Relaxed structures from a DFT study of an ordered monolayer of the alkyne C14H26 (R-C≡CH → RCC* + ½ H2, R = dodecyl) on bare Cu(111)

They can include metastable forms, forms that only their symmetry keeps from distorting, and reference structures, such as a clean host or a free molecule. Many lattices were held, and may come from another functional. Learned potentials proposed many of the starting structures, and made any amorphous part.

A slab (28 C, 28 Cu and 50 H atoms), relaxed in rev-vdW-DF2 with the first 14 atoms held:
106
Lattice="-6.2938 6.5407 0 -3.7763 -2.1802 0 0 0 42" pbc="T T F"
Cu -3.776 -0.727 1
Cu -1.259 -0.727 1
Cu -5.035 1.453 1
Cu -2.518 1.453 1
Cu -8.811 3.634 1
Cu -6.294 3.634 1
Cu -3.776 3.634 1
Cu -2.518 -1.453 3.055
Cu -6.294 0.727 3.055
Cu -3.776 0.727 3.055
Cu -1.259 0.727 3.055
Cu -7.553 2.907 3.055
Cu -5.035 2.907 3.055
Cu -6.294 5.087 3.055
Cu -3.774 2.165 5.118
Cu -7.551 4.37 5.112
Cu -5.015 0.002 5.208
Cu -2.507 0.001 5.152
Cu -6.292 2.147 5.153
Cu -5.019 4.368 5.155
Cu -6.29 6.532 5.158
Cu -6.303 3.615 7.139
Cu -2.502 1.451 7.215
Cu -7.515 5.805 7.229
Cu -3.802 -0.73 7.276
Cu -5.048 1.486 7.296
Cu -8.793 3.566 7.259
Cu -3.786 3.633 7.282
C -2.67 -1.392 8.673
C -3.826 2.134 8.707
C -7.893 4.7 9.192
C -2.992 1.977 9.628
H -5.979 3.936 9.705
H -4.839 -0.726 10.226
C -6.881 4.347 10.197
C -2.015 1.791 10.688
H -6.552 5.291 10.677
H -7.61 2.392 10.774
H -5.565 0.592 11.151
H -2.662 -0.185 11.292
C -7.365 3.353 11.263
H -8.299 3.728 11.722
C -2.448 0.786 11.772
H -5.373 2.774 11.866
H -3.397 1.126 12.229
C -6.303 3.146 12.341
H -0.437 0.284 12.392
H -6.041 4.126 12.786
C -1.385 0.621 12.857
H -6.974 1.203 13.023
H -4.938 -0.572 13.306
C -6.732 2.193 13.454
H -8.301 5.195 13.516
H -7.675 2.559 13.906
C -1.786 -0.357 13.961
H -4.732 1.675 14.097
H -2.735 -0.016 14.421
C -5.679 2.032 14.549
H -6.074 5.677 14.596
H -5.446 3.025 14.98
C -7.021 6.026 15.052
H -2.544 2.263 15.239
H -0.501 0.478 15.488
C -6.092 1.078 15.668
H -7.657 4.072 15.733
H -7.039 1.433 16.121
C -7.431 5.065 16.167
H -4.086 0.577 16.305
H -2.084 -1.124 16.621
C -5.034 0.93 16.76
H -5.427 4.557 16.808
H -4.807 1.925 17.188
C -6.374 4.913 17.261
H -1.888 1.16 17.456
H -6.145 5.907 17.69
C -5.439 -0.024 17.882
H -7.014 2.965 17.956
H -2.61 2.509 18.337
C -6.785 3.96 18.383
H -3.431 -0.52 18.517
H -7.732 4.316 18.835
C -4.378 -0.167 18.973
H -4.784 3.448 19.022
H -4.152 0.83 19.396
C -5.727 3.815 19.475
H -1.237 0.067 19.677
H -5.489 4.812 19.89
C -4.78 -1.117 20.1
H -6.38 1.88 20.196
H -1.946 1.421 20.559
C -6.135 2.877 20.611
H -9.068 4.92 20.718
H -7.071 3.248 21.074
C -3.712 -1.262 21.183
H -4.132 2.355 21.22
H -3.477 -0.265 21.599
C -5.062 2.73 21.689
H -6.855 5.505 21.934
H -4.813 3.729 22.091
C -0.338 -0.025 22.316
H -5.709 0.794 22.468
H -1.24 0.339 22.835
C -5.466 1.805 22.835
H -9.606 4.241 23.066
H -6.357 2.189 23.359
H -4.659 1.707 23.578

A slab (28 C, 28 Cu and 50 H atoms), relaxed in rev-vdW-DF2 with the first 14 atoms held:
106
Lattice="-6.2938 6.5407 0 -3.7763 -2.1802 0 0 0 42" pbc="T T F"
Cu -3.776 -0.727 1
Cu -1.259 -0.727 1
Cu -5.035 1.453 1
Cu -2.518 1.453 1
Cu -8.811 3.634 1
Cu -6.294 3.634 1
Cu -3.776 3.634 1
Cu -2.518 -1.453 3.055
Cu -6.294 0.727 3.055
Cu -3.776 0.727 3.055
Cu -1.259 0.727 3.055
Cu -7.553 2.907 3.055
Cu -5.035 2.907 3.055
Cu -6.294 5.087 3.055
Cu -5.05 -0.014 5.127
Cu -3.782 2.152 5.149
Cu -7.56 4.352 5.145
Cu -5.039 4.374 5.117
Cu -3.779 -2.173 5.158
Cu -2.514 -0.007 5.207
Cu -6.27 2.191 5.163
Cu -3.791 3.624 7.133
Cu -8.806 3.638 7.226
Cu -6.304 3.59 7.245
Cu -3.804 -0.711 7.257
Cu -1.299 -0.742 7.276
Cu -5.05 1.472 7.311
Cu -2.556 1.452 7.261
C -5.086 0.13 8.726
C -6.421 5.153 8.677
C -5.447 4.915 9.434
C -1.68 1.574 9.666
H -7.266 2.137 9.911
H -2.194 -0.344 10.275
C -8.191 2.462 10.428
C -2.037 0.654 10.733
H -7.928 3.416 10.928
H -4.967 2.619 10.967
H -3.016 0.944 11.165
H -3.791 -1.926 11.375
C -4.811 3.588 11.477
C -0.974 0.545 11.84
H -5.778 3.868 11.933
H -6.559 0.99 12.104
H -4.591 -0.641 12.297
H -7.81 5.084 12.451
C -3.748 3.454 12.566
C -1.357 -0.465 12.921
H -7.354 2.266 13.031
H -4.269 1.452 13.204
H -2.332 -0.183 13.363
H -5.633 5.666 13.589
C -4.117 2.451 13.658
C -6.607 5.951 14.03
H -5.093 2.731 14.098
H -2.096 2.065 14.335
H -3.929 -1.776 14.493
H -7.144 3.951 14.656
C -3.073 2.35 14.77
C -6.987 4.946 15.117
H -6.695 1.172 15.217
H -3.605 0.358 15.427
H -7.964 5.23 15.554
H -4.973 4.536 15.8
C -3.447 1.36 15.872
C -5.949 4.828 16.233
H -4.422 1.65 16.309
H -1.428 0.97 16.547
H -5.788 5.826 16.688
H -6.494 2.834 16.873
C -2.403 1.26 16.983
C -6.338 3.833 17.326
H -2.246 2.262 17.428
H -2.938 -0.731 17.644
H -7.317 4.123 17.754
H -4.327 3.437 18.026
C -2.778 0.272 18.088
H -3.751 0.565 18.526
C -5.309 3.722 18.451
H -0.757 -0.116 18.76
H -5.159 4.72 18.908
H -5.839 1.722 19.082
C -1.732 0.175 19.197
C -5.701 2.722 19.539
H -1.574 1.179 19.636
H -8.541 4.724 19.873
H -6.688 3 19.954
C -2.103 -0.807 20.308
H -3.691 2.364 20.264
H -3.083 -0.523 20.736
C -4.685 2.619 20.678
H -6.381 5.368 20.993
H -4.568 3.613 21.153
H -5.186 0.603 21.264
C -7.356 5.658 21.425
C -5.071 1.594 21.744
H -0.913 0.127 21.85
H -6.066 1.848 22.15
H -7.873 3.665 22.152
H -3.062 1.22 22.52
C -7.731 4.686 22.544
C -4.065 1.492 22.89
H -8.673 4.986 23.033
H -6.949 4.642 23.319
H -3.97 2.452 23.424
H -4.37 0.731 23.626

A slab (28 C, 28 Cu and 50 H atoms), relaxed in rev-vdW-DF2 with the first 14 atoms held:
106
Lattice="-6.2938 6.5407 0 -3.7763 -2.1802 0 0 0 42" pbc="T T F"
Cu -3.776 -0.727 1
Cu -1.259 -0.727 1
Cu -5.035 1.453 1
Cu -2.518 1.453 1
Cu -8.811 3.634 1
Cu -6.294 3.634 1
Cu -3.776 3.634 1
Cu -2.518 -1.453 3.055
Cu -6.294 0.727 3.055
Cu -3.776 0.727 3.055
Cu -1.259 0.727 3.055
Cu -7.553 2.907 3.055
Cu -5.035 2.907 3.055
Cu -6.294 5.087 3.055
Cu -5.044 0.008 5.117
Cu -6.292 6.524 5.121
Cu -2.485 0.011 5.184
Cu -6.289 2.194 5.164
Cu -3.783 2.177 5.151
Cu -7.571 4.346 5.154
Cu -5.022 4.352 5.183
Cu -3.778 -0.738 7.129
Cu -5.009 1.457 7.218
Cu -6.34 3.62 7.247
Cu -1.298 -0.718 7.315
Cu -2.516 1.423 7.26
Cu -8.843 3.638 7.265
Cu -3.804 3.627 7.281
C -6.397 0.849 8.696
C -6.443 5.09 8.715
C -5.368 0.64 9.39
H -3.407 -0.006 9.786
C -5.851 4.847 9.786
C -4.287 0.383 10.339
H -4.05 4.199 10.565
H -3.955 1.352 10.763
C -5.024 4.575 10.945
H -1.103 0.597 11.015
C -4.659 -0.596 11.463
H -5.81 2.618 11.451
H -8.573 3.35 11.459
H -2.614 -1.061 12.001
H -5.587 -0.254 11.957
C -5.586 3.568 11.966
H -6.546 3.941 12.369
C -3.545 -0.724 12.5
H -3.64 2.97 12.68
H -3.316 0.275 12.919
C -4.595 3.339 13.105
H -6.646 6.043 13.221
C -3.902 -1.678 13.638
H -4.353 4.311 13.576
H -5.313 1.389 13.725
H -1.065 0.845 14.115
C -5.072 2.367 14.183
H -8.17 4.385 14.241
H -6.02 2.737 14.622
C -9.112 4.733 14.709
H -3.094 1.802 14.851
H -2.593 -0.808 15.128
C -4.04 2.172 15.294
H -5.95 4.964 15.421
H -3.795 3.156 15.739
C -9.499 3.783 15.841
H -4.721 0.227 15.963
H -6.668 6.314 16.303
C -4.484 1.216 16.401
H -7.486 3.291 16.467
H -5.43 1.582 16.845
C -8.431 3.645 16.926
H -2.492 0.684 17.058
H -8.204 4.644 17.346
C -3.44 1.048 17.504
H -5.285 3.879 17.635
H -3.203 2.04 17.937
C -5.055 4.877 18.056
H -4.101 -0.896 18.194
H -5.999 5.234 18.513
C -3.867 0.098 18.622
H -6.823 2.196 18.689
H -4.814 0.463 19.068
C -7.767 2.557 19.145
H -1.873 -0.427 19.275
H -7.535 3.556 19.56
C -2.816 -0.053 19.722
H -4.631 2.798 19.866
H -2.575 0.944 20.136
C -4.395 3.798 20.281
H -3.485 -1.982 20.448
H -5.337 4.162 20.737
C -3.238 -0.984 20.859
H -6.167 1.11 20.906
H -4.175 -0.607 21.315
C -7.104 1.478 21.366
H -7.535 5.024 21.484
H -6.865 2.478 21.772
C -2.171 -1.13 21.944
H -3.961 1.714 22.14
H -1.916 -0.129 22.338
C -3.734 2.728 22.51
H -9.127 3.486 22.739
H -4.636 3.101 23.025
C -8.88 4.499 23.098
H -2.932 2.641 23.261
H -3.479 -1.647 23.613
H -8.077 4.405 23.846

A slab (28 Cu atoms), relaxed in rev-vdW-DF2 with the first 14 atoms held:
28
Lattice="-6.2938 6.5407 0 -3.7763 -2.1802 0 0 0 42" pbc="T T F"
Cu -3.776 -0.727 1
Cu -1.259 -0.727 1
Cu -5.035 1.453 1
Cu -2.518 1.453 1
Cu -8.811 3.634 1
Cu -6.294 3.634 1
Cu -3.776 3.634 1
Cu -2.518 -1.453 3.055
Cu -6.294 0.727 3.055
Cu -3.776 0.727 3.055
Cu -1.259 0.727 3.055
Cu -7.553 2.907 3.055
Cu -5.035 2.907 3.055
Cu -6.294 5.087 3.055
Cu -5.024 -0.006 5.144
Cu -2.507 -0.006 5.144
Cu -6.282 2.174 5.145
Cu -3.764 2.175 5.144
Cu -10.059 4.355 5.145
Cu -7.541 4.354 5.144
Cu -5.023 4.356 5.144
Cu -3.764 -0.733 7.236
Cu -5.02 1.447 7.235
Cu -2.504 1.447 7.235
Cu -8.798 3.626 7.236
Cu -6.28 3.628 7.234
Cu -3.763 3.627 7.235
Cu -7.54 5.807 7.236

A slab (14 C, 16 Cu and 25 H atoms), relaxed in rev-vdW-DF2 with the first 8 atoms held:
55
Lattice="5.035 0 0 2.5175 4.3604 0 0 0 42" pbc="T T F"
Cu 2.518 1.453 1
Cu 5.035 1.453 1
Cu 3.776 3.634 1
Cu 6.294 3.634 1
Cu 1.259 0.727 3.055
Cu 3.776 0.727 3.055
Cu 2.518 2.907 3.055
Cu 5.035 2.907 3.055
Cu 2.511 0.01 5.118
Cu 5.038 0.006 5.108
Cu 1.26 2.175 5.116
Cu 3.782 2.188 5.221
Cu 6.267 3.623 7.11
Cu 2.545 1.478 7.249
Cu 5.018 1.44 7.283
Cu 3.753 3.636 7.28
C 1.22 0.739 8.688
C 1.971 1.063 9.638
H 3.827 1.49 10.514
H 2.495 3.589 10.657
C 2.756 1.442 10.799
C 2.324 2.794 11.404
H 2.673 0.652 11.571
H 6.271 2.767 11.6
H 4.169 3.093 12.492
H 5.401 0.889 12.639
C 3.08 3.094 12.697
C 0.173 0.059 13.346
H 2.913 2.272 13.42
H 4.115 0.069 13.531
H 1.999 0.295 14.485
H 5.787 2.478 14.626
C 0.905 0.319 14.661
C 5.565 1.645 15.32
H 3.217 3.85 15.365
H 4.469 1.675 15.483
H 2.339 1.845 16.492
H 6.15 4.045 16.63
C 1.243 1.883 16.651
H 1.013 1.05 17.343
C 5.909 3.208 17.315
H 4.812 3.249 17.463
H 2.67 3.387 18.509
H 3.973 1.229 18.664
C 6.608 3.427 18.656
C 3.717 0.384 19.332
H 6.367 2.586 19.334
H 2.618 0.429 19.462
H 0.457 0.544 20.556
C 4.394 0.585 20.689
H 4.268 2.763 20.728
C 4.005 1.899 21.362
H 6.655 4.098 21.352
H 2.919 1.944 21.544
H 4.513 2.026 22.331

A slab (16 Cu atoms), relaxed in rev-vdW-DF2 with the first 8 atoms held:
16
Lattice="5.035 0 0 2.5175 4.3604 0 0 0 42" pbc="T T F"
Cu 2.518 1.453 1
Cu 5.035 1.453 1
Cu 3.776 3.634 1
Cu 6.294 3.634 1
Cu 1.259 0.727 3.055
Cu 3.776 0.727 3.055
Cu 2.518 2.907 3.055
Cu 5.035 2.907 3.055
Cu 0 0 5.122
Cu 3.776 2.181 5.122
Cu 6.293 2.181 5.122
Cu 5.034 4.36 5.123
Cu 2.515 1.454 7.195
Cu 5.034 1.453 7.195
Cu 3.775 3.633 7.196
Cu 6.292 3.634 7.197

A slab (14 C, 16 Cu and 25 H atoms), relaxed in rev-vdW-DF2 with the first 8 atoms held:
55
Lattice="-2.5175 4.3604 0 -3.7763 -2.1802 0 0 0 42" pbc="T T F"
Cu -3.776 -0.727 1
Cu -1.259 -0.727 1
Cu -5.035 1.453 1
Cu -2.518 1.453 1
Cu -2.517 -1.454 3.055
Cu -3.776 0.727 3.055
Cu -1.259 0.727 3.055
Cu -2.517 2.907 3.055
Cu -2.494 0.002 5.121
Cu -3.761 2.195 5.122
Cu -4.993 0.021 5.173
Cu -6.291 2.179 5.164
Cu -2.471 1.476 7.152
Cu -3.759 -0.69 7.255
Cu -4.994 1.442 7.255
Cu -3.742 3.65 7.264
C -4.903 2.974 8.674
C -5.501 2.616 9.711
H -2.372 2.216 10.592
H -1.01 0.038 10.678
C -6.217 2.18 10.892
C -2.074 2.943 11.372
H -4.753 0.685 11.477
H -3.519 -1.461 11.716
H -2.674 0.47 12.58
H -3.857 2.701 12.572
C -2.76 2.631 12.702
C -2.408 1.27 13.298
H -1.312 1.201 13.436
H -2.497 3.419 13.436
H -4.198 1.074 14.5
H -3.009 -1.15 14.58
C -3.101 1.014 14.636
C -2.741 -0.327 15.273
H -2.842 1.83 15.339
H -1.644 -0.39 15.403
H -4.523 -0.485 16.492
C -3.426 -0.554 16.62
H -5.874 1.642 16.59
H -3.153 0.27 17.309
C -5.593 2.47 17.272
H -4.495 2.398 17.394
H -1.074 0.156 18.504
C -3.752 -2.096 18.627
H -2.44 2.281 18.633
H -3.472 -1.263 19.301
C -2.143 3.117 19.296
H -4.82 0.858 19.404
H -3.898 3.023 20.554
H -2.753 0.756 20.692
C -2.801 2.937 20.665
C -2.454 1.606 21.329
H -2.497 3.77 21.326
H -1.369 1.52 21.502
H -2.96 1.49 22.3

A slab (14 C, 16 Cu and 25 H atoms), relaxed in rev-vdW-DF2 with the first 8 atoms held:
55
Lattice="5.035 0 0 2.5175 4.3604 0 0 0 42" pbc="T T F"
Cu 2.518 1.453 1
Cu 5.035 1.453 1
Cu 3.776 3.634 1
Cu 6.294 3.634 1
Cu 1.259 0.727 3.055
Cu 3.776 0.727 3.055
Cu 2.518 2.907 3.055
Cu 5.035 2.907 3.055
Cu 5.037 4.358 5.102
Cu 1.269 2.184 5.153
Cu 3.767 2.183 5.151
Cu 2.519 4.348 5.15
Cu 5.037 1.451 7.146
Cu 2.522 1.455 7.249
Cu 3.76 3.612 7.245
Cu 6.31 3.621 7.263
C 5.173 4.255 8.689
C 1.831 0.207 9.578
H 4.97 0.711 10.331
H 6.381 2.736 10.625
C 0.98 0.604 10.687
C 1.437 1.914 11.357
H 3.483 4.15 11.438
H 2.509 1.831 11.615
H 4.581 2.256 12.351
H 3.388 0.003 12.613
C 5.657 2.214 12.614
H 5.759 1.374 13.328
C 6.057 3.514 13.305
H 2.109 3.492 13.523
H 4.206 3.764 14.403
H 2.963 1.563 14.598
C 5.295 3.767 14.606
C 3.158 0.719 15.288
H 5.471 2.925 15.303
H 4.251 0.73 15.474
H 1.328 0.934 16.426
C 2.422 0.956 16.607
H 2.576 3.116 16.601
H 2.627 0.115 17.298
C 2.794 2.273 17.285
H 3.89 2.299 17.453
H 6.015 2.473 18.449
H 4.747 0.296 18.626
C 2.075 2.496 18.616
H 2.292 1.65 19.296
C 2.454 3.808 19.302
H 3.55 3.834 19.461
H 5.686 3.994 20.478
C 6.78 4.021 20.64
H 4.424 1.837 20.669
C 4.648 0.974 21.318
H 1.972 3.174 21.312
H 0.693 1.001 21.539
H 4.109 1.116 22.267

A slab (16 Cu atoms), relaxed in rev-vdW-DF2 with the first 8 atoms held:
16
Lattice="-2.5175 4.3604 0 -3.7763 -2.1802 0 0 0 42" pbc="T T F"
Cu -3.776 -0.727 1
Cu -1.259 -0.727 1
Cu -5.035 1.453 1
Cu -2.518 1.453 1
Cu -2.517 -1.454 3.055
Cu -3.776 0.727 3.055
Cu -1.259 0.727 3.055
Cu -2.517 2.907 3.055
Cu -3.756 -2.169 5.131
Cu -5.015 0.012 5.131
Cu -2.498 0.012 5.131
Cu -3.756 2.192 5.131
Cu -3.748 -0.711 7.208
Cu -1.23 -0.711 7.208
Cu -5.006 1.47 7.208
Cu -2.489 1.47 7.208

A slab (14 C, 20 Cu and 25 H atoms), relaxed in rev-vdW-DF2 with the first 10 atoms held:
59
Lattice="-5.035 4.3604 0 -3.7763 -2.1802 0 0 0 42" pbc="T T F"
Cu -3.776 -0.727 1
Cu -1.259 -0.727 1
Cu -7.552 1.453 1
Cu -5.035 1.453 1
Cu -2.518 1.453 1
Cu -2.518 -1.453 3.055
Cu -6.294 0.727 3.055
Cu -3.776 0.727 3.055
Cu -1.259 0.727 3.055
Cu -5.035 2.907 3.055
Cu -5.029 -0.001 5.126
Cu -2.508 -0.026 5.128
Cu -6.298 2.157 5.143
Cu -3.785 2.179 5.169
Cu -5.043 4.327 5.171
Cu -3.784 -0.74 7.192
Cu -2.493 1.412 7.172
Cu -1.272 -0.722 7.305
Cu -4.972 1.408 7.262
Cu -7.543 1.458 7.28
C -6.316 2.147 8.684
C -5.473 1.822 9.556
H -3.554 -0.236 9.918
H -3.702 2.131 10.623
H -5.108 -0.619 10.666
C -4.613 1.502 10.683
C -4.209 0.016 10.774
H -7.471 2.317 11.438
H -5.13 1.798 11.617
C -3.507 -0.284 12.096
H -5.276 4.158 12.147
H -2.604 0.35 12.187
C -3.115 -1.75 12.262
H -4.165 0.012 12.937
H -6.441 0.529 13.045
C -7.497 2.333 13.617
H -6.593 2.964 13.725
C -7.125 0.87 13.846
H -4.255 2.421 13.75
H -3.146 -1.699 14.425
H -1.618 1.005 14.655
C -6.481 0.614 15.208
H -3.224 0.696 15.317
H -5.58 1.249 15.317
C -2.326 1.332 15.441
H -7.174 0.944 16.007
H -5.628 3.663 16.297
C -1.714 1.08 16.818
H -2.213 -1.024 16.916
H -4.598 -0.457 16.947
C -1.326 -0.377 17.062
H -2.428 1.401 17.601
H -4.663 1.943 17.942
C -5.781 3.743 18.457
H -6.267 1.623 18.63
H -8.677 2.217 18.599
C -5.39 2.287 18.698
H -1.485 -0.298 19.216
H -4.936 2.143 19.691

A slab (14 C, 20 Cu and 25 H atoms), relaxed in rev-vdW-DF2 with the first 10 atoms held:
59
Lattice="-5.035 4.3604 0 -3.7763 -2.1802 0 0 0 42" pbc="T T F"
Cu -3.776 -0.727 1
Cu -1.259 -0.727 1
Cu -7.552 1.453 1
Cu -5.035 1.453 1
Cu -2.518 1.453 1
Cu -2.518 -1.453 3.055
Cu -6.294 0.727 3.055
Cu -3.776 0.727 3.055
Cu -1.259 0.727 3.055
Cu -5.035 2.907 3.055
Cu -5.037 0.006 5.146
Cu -3.785 2.172 5.13
Cu -5.035 4.34 5.13
Cu -2.497 -0.03 5.159
Cu -6.305 2.162 5.175
Cu -3.782 -0.721 7.19
Cu -7.549 1.449 7.234
Cu -2.502 1.424 7.176
Cu -1.287 -0.719 7.333
Cu -5.039 1.397 7.282
C -5.115 2.949 8.688
C -4.369 2.646 9.646
H -2.469 0.571 10.005
H -4.028 0.182 10.74
H -6.401 0.754 10.762
C -3.535 2.302 10.783
C -3.129 0.816 10.859
H -6.392 3.113 11.533
H -4.074 2.578 11.711
H -2.942 -1.59 12.234
C -2.435 0.51 12.185
H -1.533 1.145 12.284
C -2.042 -0.956 12.353
H -3.098 0.804 13.022
H -5.367 1.326 13.156
C -6.432 3.13 13.714
H -6.964 1.037 13.845
H -5.529 3.762 13.827
C -6.06 1.668 13.95
H -2.088 -0.901 14.515
H -4.331 -0.368 14.778
C -5.43 1.417 15.32
H -2.164 1.497 15.426
H -4.534 2.057 15.437
C -5.047 -0.042 15.558
H -6.134 1.744 16.11
H -8.344 2.298 16.425
C -4.444 -0.292 16.94
H -1.158 -0.218 17.024
H -3.556 0.354 17.076
C -4.053 -1.748 17.184
H -5.166 0.025 17.717
H -3.609 2.756 18.072
C -3.488 -1.996 18.583
H -2.611 -1.339 18.741
H -5.225 2.42 18.723
C -4.352 3.088 18.816
H -4.237 -1.686 19.336
H -3.918 2.935 19.817

A slab (14 C, 20 Cu and 25 H atoms), relaxed in rev-vdW-DF2 with the first 10 atoms held:
59
Lattice="-5.035 4.3604 0 -3.7763 -2.1802 0 0 0 42" pbc="T T F"
Cu -3.776 -0.727 1
Cu -1.259 -0.727 1
Cu -7.552 1.453 1
Cu -5.035 1.453 1
Cu -2.518 1.453 1
Cu -2.518 -1.453 3.055
Cu -6.294 0.727 3.055
Cu -3.776 0.727 3.055
Cu -1.259 0.727 3.055
Cu -5.035 2.907 3.055
Cu -5.034 0 5.137
Cu -2.497 -0.035 5.149
Cu -3.786 2.173 5.133
Cu -5.035 4.335 5.125
Cu -6.313 2.157 5.195
Cu -3.76 -0.722 7.184
Cu -5.028 1.376 7.242
Cu -2.501 1.425 7.163
Cu -1.264 -0.693 7.324
Cu -7.571 1.46 7.29
C -5.004 2.894 8.698
C -5.173 1.92 9.477
H -5.908 0.028 9.949
H -3.333 0.085 10.135
C -5.346 0.843 10.443
C -4.016 0.283 10.984
H -0.792 0.38 11.095
H -5.976 1.188 11.285
H -3.532 1.051 11.614
C -4.23 -1.002 11.782
H -7.176 2.818 11.796
C -2.972 -1.456 12.521
H -5.046 -0.854 12.517
H -4.658 2.966 12.533
H -2.664 -0.671 13.238
C -4.417 3.762 13.265
H -6.09 1.08 13.444
H -5.302 3.837 13.927
C -6.981 1.161 14.096
H -3.675 1.23 14.113
H -6.739 1.96 14.823
C -3.405 2.021 14.839
H -5.091 -0.706 14.953
H -4.275 2.112 15.518
C -2.18 1.577 15.638
H -2.678 -0.527 15.673
H -5.675 0.191 16.356
C -2.388 0.264 16.392
H -5.336 4.06 16.492
H -3.247 0.369 17.081
C -1.161 -0.193 17.181
H -6.722 2.074 17.204
H -0.874 0.596 17.902
C -6.415 2.852 17.928
H -4.321 2.241 18.037
H -7.269 2.967 18.62
C -5.19 2.371 18.704
H -5.381 1.405 19.199
H -4.901 3.095 19.483

A slab (20 Cu atoms), relaxed in rev-vdW-DF2 with the first 10 atoms held:
20
Lattice="-5.035 4.3604 0 -3.7763 -2.1802 0 0 0 42" pbc="T T F"
Cu -3.776 -0.727 1
Cu -1.259 -0.727 1
Cu -7.552 1.453 1
Cu -5.035 1.453 1
Cu -2.518 1.453 1
Cu -2.518 -1.453 3.055
Cu -6.294 0.727 3.055
Cu -3.776 0.727 3.055
Cu -1.259 0.727 3.055
Cu -5.035 2.907 3.055
Cu -5.038 -0.02 5.144
Cu -2.521 -0.019 5.144
Cu -6.297 2.161 5.145
Cu -3.78 2.161 5.145
Cu -5.038 4.34 5.145
Cu -3.779 -0.755 7.234
Cu -7.556 1.425 7.235
Cu -5.038 1.424 7.235
Cu -2.52 1.424 7.234
Cu -6.296 3.603 7.235
